Relaxed surfaces of AlNi3 (Pm-3m)

Miller indices refer to the conventional cell with roughly a = 3.5 Å. A slab's termination, or an adsorbate's site, needn't be the most stable one. Unless it was free, the lattice is the bulk crystal's, which may come from another functional.

A (111) slab (6 Al and 18 Ni atoms, net moment 6.2 μB), relaxed in r2SCAN:
24
Lattice="4.9868 0 0 2.4934 4.3187 0 0 0 24.1592" pbc="T T F"
Al 4.987 2.879 6.935
Ni 1.249 0.721 7.049
Ni 3.737 0.721 7.049
Ni 2.493 2.876 7.049
Ni 4.987 1.45 9.021
Ni 3.749 3.594 9.021
Ni 6.224 3.594 9.021
Al 2.493 1.44 9.053
Al 0 0 11.05
Ni 3.742 2.161 11.064
Ni 6.231 2.161 11.064
Ni 4.987 4.316 11.064
Ni 1.244 0.718 13.095
Ni 3.742 0.718 13.095
Ni 2.493 2.882 13.095
Al 4.987 2.879 13.109
Al 2.493 1.44 15.106
Ni 4.987 1.429 15.139
Ni 3.731 3.604 15.139
Ni 6.243 3.604 15.139
Ni 2.493 0.003 17.11
Ni 1.249 2.158 17.11
Ni 3.737 2.158 17.11
Al 0 0 17.224

A (100) slab (3 Al and 9 Ni atoms, net moment 2.6 μB), relaxed in r2SCAN with the first 4 atoms held:
12
Lattice="3.5262 0 0 0 3.5262 0 0 0 22.7955" pbc="T T F"
Al 0 0 10.516
Ni 1.763 1.763 10.516
Ni 1.763 0 12.279
Ni 0 1.763 12.279
Al 0 0 7.042
Ni 1.763 1.763 7.067
Ni 1.763 0 8.767
Ni 0 1.763 8.767
Al 0 0 14.027
Ni 1.763 1.763 14.06
Ni 1.763 0 15.736
Ni 0 1.763 15.736

A (221) slab (18 Al and 54 Ni atoms, net moment 18.8 μB), relaxed in r2SCAN:
72
Lattice="4.9868 0 0 0 14.9604 0 0 0 24.5586" pbc="T T F"
Ni 0 14.104 7.12
Al 2.493 14.106 7.093
Ni 1.261 4.483 7.699
Ni 3.726 4.483 7.699
Ni 1.249 12.072 7.67
Ni 3.738 12.072 7.67
Al 2.493 2.406 8.119
Al 0 9.982 8.109
Ni 0 2.467 8.18
Ni 2.493 10.004 8.227
Ni 1.248 0.427 8.748
Ni 3.739 0.427 8.748
Ni 1.237 7.941 8.776
Ni 3.75 7.941 8.776
Ni 0 5.844 9.281
Al 2.493 5.87 9.294
Al 0 13.317 9.407
Ni 2.493 13.303 9.402
Ni 1.262 3.727 9.916
Ni 3.725 3.727 9.916
Ni 1.238 11.217 9.943
Ni 3.748 11.217 9.943
Al 0 1.659 10.533
Ni 2.493 1.663 10.526
Al 2.493 9.138 10.528
Ni 0 9.153 10.498
Ni 1.244 7.051 11.078
Ni 3.743 7.051 11.078
Ni 1.255 14.56 11.141
Ni 3.732 14.56 11.141
Al 0 4.969 11.648
Ni 2.493 4.979 11.655
Ni 0 12.474 11.71
Al 2.493 12.466 11.722
Ni 1.247 2.909 12.279
Ni 3.74 2.909 12.279
Ni 1.247 10.389 12.279
Ni 3.74 10.389 12.279
Al 0 8.312 12.837
Ni 2.493 8.304 12.848
Ni 0 0.838 12.904
Al 2.493 0.849 12.911
Ni 1.239 6.219 13.418
Ni 3.748 6.219 13.418
Ni 1.25 13.728 13.48
Ni 3.737 13.728 13.48
Ni 0 4.155 14.032
Al 2.493 4.159 14.026
Al 0 11.64 14.03
Ni 2.493 11.625 14.06
Ni 1.232 2.091 14.643
Ni 3.755 2.091 14.643
Ni 1.255 9.561 14.615
Ni 3.732 9.561 14.615
Ni 0 7.475 15.156
Al 2.493 7.462 15.152
Al 0 14.908 15.265
Ni 2.493 14.934 15.277
Ni 1.245 5.391 15.81
Ni 3.741 5.391 15.81
Ni 1.256 12.838 15.783
Ni 3.73 12.838 15.783
Ni 0 10.774 16.332
Al 0 3.412 16.44
Ni 2.493 3.351 16.378
Al 2.493 10.796 16.449
Ni 1.233 1.335 16.859
Ni 3.754 1.335 16.859
Ni 1.244 8.706 16.889
Ni 3.743 8.706 16.889
Ni 2.493 6.674 17.439
Al 0 6.672 17.466

A (110) slab (10 Al and 30 Ni atoms, net moment 9.4 μB), relaxed in r2SCAN:
40
Lattice="4.9868 0 0 0 7.0524 0 0 0 26.447" pbc="T T F"
Ni 1.219 5.289 7.191
Ni 3.768 5.289 7.191
Al 0 0.09 8.233
Al 0 3.436 8.233
Ni 2.493 0.009 8.266
Ni 2.493 3.517 8.266
Ni 1.253 1.763 9.454
Ni 3.733 1.763 9.454
Ni 1.231 5.289 9.505
Ni 3.756 5.289 9.505
Al 2.493 0.004 10.741
Ni 0 3.527 10.73
Al 2.493 3.522 10.741
Ni 0 7.051 10.73
Ni 1.243 1.763 11.97
Ni 3.744 1.763 11.97
Ni 1.249 5.289 11.98
Ni 3.738 5.289 11.98
Al 0 0 13.223
Ni 2.493 0 13.223
Al 0 3.526 13.223
Ni 2.493 3.526 13.223
Ni 1.249 1.763 14.467
Ni 3.738 1.763 14.467
Ni 1.243 5.289 14.477
Ni 3.744 5.289 14.477
Ni 0 0.001 15.717
Ni 0 3.525 15.717
Al 2.493 3.53 15.706
Al 2.493 7.048 15.706
Ni 1.231 1.763 16.942
Ni 3.756 1.763 16.942
Ni 1.253 5.289 16.993
Ni 3.733 5.289 16.993
Ni 2.493 3.535 18.181
Al 0 3.617 18.214
Al 0 6.962 18.214
Ni 2.493 7.043 18.181
Ni 1.219 1.763 19.256
Ni 3.768 1.763 19.256
